Relaxed structures: Pnma TiSi(210) on I4/mmm Ba2HfS4(001)

1 cell of TiSi(210) on 2 of Ba2HfS4(001), with [001] along [010]; the film is strained by +1.1% and −1.3% in the plane and +0.4% along its normal. The learned potential PET-MAD placed the film on the substrate, for up to three pairs of terminations. DFT then relaxed up to 6 Å on each side of the interface, with the rest of the substrate held and the rest of the film rigid, and the same atoms of each slab alone.

The interface (12 Ba, 6 Hf, 24 S, 20 Si and 20 Ti atoms), relaxed in r2SCAN+rVV10:
82
Lattice="4.9221 0 0 0 9.8442 0 0 0 48" pbc="T T F"
S 4.919 4.919 7.086
S 4.919 9.841 7.086
Ba 2.464 2.459 7.505
Ba 2.464 7.381 7.505
S 0.004 2.459 9.646
Hf 0.001 4.92 9.605
S 2.462 4.919 9.646
S 0.004 7.381 9.646
Hf 0.001 9.842 9.605
S 2.462 9.841 9.646
Ba 2.461 2.461 11.88
Ba 2.461 7.383 11.88
S 0 0 12.199
S 0 4.922 12.199
S 2.461 2.461 14.954
S 2.461 7.383 14.954
Ba 0 0 15.273
Ba 0 4.922 15.273
S 2.461 0 17.511
S 0 2.461 17.511
Hf 2.461 2.461 17.511
S 2.461 4.922 17.511
S 0 7.383 17.511
Hf 2.461 7.383 17.511
Ba 0 0 19.749
Ba 0 4.922 19.749
S 2.461 2.461 20.067
S 2.461 7.383 20.067
S 0 0 22.823
S 0 4.922 22.823
Ba 2.461 2.461 23.141
Ba 2.461 7.383 23.141
S 4.901 2.453 25.362
Hf 0.044 4.915 25.359
S 2.508 4.9 25.381
S 0.021 7.375 25.362
S 2.415 9.822 25.381
Hf 4.879 9.837 25.359
Ba 2.361 2.42 27.586
Ba 2.562 7.342 27.585
S 4.712 0.011 27.909
S 0.211 4.934 27.909
Si 4.441 2.589 30.324
Si 0.484 7.511 30.324
Ti 4.359 0.065 30.372
Ti 0.566 4.987 30.372
Si 2.974 4.358 30.93
Si 1.951 9.28 30.93
Ti 1.908 2.017 31.133
Ti 3.017 6.939 31.133
Si 0.542 0.367 32.731
Si 4.383 5.289 32.731
Ti 4.313 2.708 32.914
Ti 0.613 7.631 32.914
Ti 1.863 4.677 33.398
Ti 3.062 9.599 33.398
Si 1.943 2.092 33.608
Si 2.983 7.014 33.607
Si 0.508 3.073 35.206
Si 4.417 7.995 35.206
Ti 0.591 0.485 35.337
Ti 4.333 5.409 35.337
Ti 3.055 2.471 35.847
Ti 1.871 7.392 35.846
Si 1.95 4.814 35.986
Si 2.977 9.736 35.985
Si 4.434 0.825 37.601
Si 0.49 5.747 37.6
Ti 0.614 3.174 37.775
Ti 4.308 8.096 37.775
Ti 1.883 0.226 38.302
Ti 3.042 5.149 38.302
Si 3.03 2.569 38.384
Si 1.894 7.491 38.383
Ti 4.34 0.898 40.102
Ti 0.586 5.82 40.101
Si 4.354 3.499 40.237
Si 0.57 8.42 40.233
Ti 1.844 2.866 40.545
Ti 3.079 7.788 40.544
Si 1.963 0.346 40.969
Si 2.963 5.266 40.972

The strained slab of Pnma TiSi(210) alone (20 Si and 20 Ti atoms), relaxed in r2SCAN+rVV10:
40
Lattice="4.9221 0 0 0 9.8442 0 0 0 24" pbc="T T F"
Si 4.444 2.528 6.632
Si 0.484 7.45 6.632
Ti 4.3 0.004 7.027
Ti 0.628 4.926 7.027
Si 3.031 4.297 7.325
Si 1.896 9.219 7.325
Ti 1.885 1.969 7.483
Ti 3.042 6.891 7.482
Si 0.578 0.319 9.184
Si 4.349 5.241 9.184
Ti 4.338 2.656 9.298
Ti 0.59 7.578 9.297
Ti 1.843 4.641 9.797
Ti 3.085 9.563 9.797
Si 1.966 2.062 9.993
Si 2.962 6.984 9.992
Si 0.515 3.021 11.603
Si 4.414 7.943 11.603
Ti 0.593 0.432 11.743
Ti 4.335 5.356 11.743
Ti 3.057 2.418 12.253
Ti 1.872 7.339 12.253
Si 1.952 4.761 12.392
Si 2.978 9.683 12.392
Si 4.436 0.772 14.007
Si 0.492 5.694 14.006
Ti 0.616 3.121 14.181
Ti 4.309 8.043 14.181
Ti 1.885 0.173 14.708
Ti 3.043 5.096 14.709
Si 3.032 2.516 14.79
Si 1.896 7.438 14.789
Ti 4.342 0.845 16.508
Ti 0.588 5.767 16.507
Si 4.356 3.446 16.643
Si 0.571 8.367 16.639
Ti 1.846 2.813 16.951
Ti 3.081 7.735 16.951
Si 1.965 0.293 17.375
Si 2.964 5.213 17.378
